Relaxed crystal structures

Zn3In2Ge3N8 (Pc), relaxed in r2SCAN:
{"group": "Pn", "cell": {"a": 6.584, "b": 11.299, "c": 5.309, "beta": 89.96}, "sites": [["In", "2a", 0.248, 0.0879, 0], ["In", "2a", 0.7425, 0.0899, 0.0004], ["Ge", "2a", -0.0026, 0.1768, 0.5054], ["Zn", "2a", 0.4938, 0.1833, 0.499], ["Zn", "2a", 0.9885, 0.3438, 0.9968], ["Ge", "2a", 0.4834, 0.3473, 0.9939], ["Zn", "2a", 0.736, 0.4175, 0.495], ["Ge", "2a", 0.2364, 0.4167, 0.4955], ["N", "2a", 0.2298, 0.0945, 0.4035], ["N", "2a", 0.7604, 0.099, 0.4034], ["N", "2a", -0.0046, 0.1781, 0.8521], ["N", "2a", 0.4956, 0.1937, 0.8785], ["N", "2a", 0.0028, 0.3332, 0.3872], ["N", "2a", 0.4696, 0.35, 0.3492], ["N", "2a", 0.7199, 0.4261, 0.8861], ["N", "2a", 0.2525, 0.4159, 0.8502]]}

CdGeN2 (Pca21), relaxed in r2SCAN:
{"group": "Pca2_1", "cell": {"a": 5.572, "b": 6.928, "c": 10.84}, "sites": [["Ge", "4a", 0.1292, 0.8748, 0], ["Cd", "4a", 0.1236, 0.3763, -0.0016], ["Ge", "4a", 0.7672, 0.3754, 0.2494], ["Cd", "4a", 0.7704, 0.8731, 0.2495], ["N", "4a", 0.1474, 0.8418, 0.1706], ["N", "4a", 0.0868, 0.4096, 0.2044], ["N", "4a", 0.7496, 0.3411, 0.4195], ["N", "4a", 0.6924, 0.9077, 0.4555]]}

CdGeN2 (P41212), relaxed in r2SCAN:
{"group": "P4_12_12", "cell": {"a": 5.576, "c": 6.934}, "sites": [["Ge", "4a", 0.1897, 0.1897, 0], ["Cd", "4a", 0.8032, 0.8032, 0], ["N", "8b", 0.3568, 0.2833, 0.7835]]}
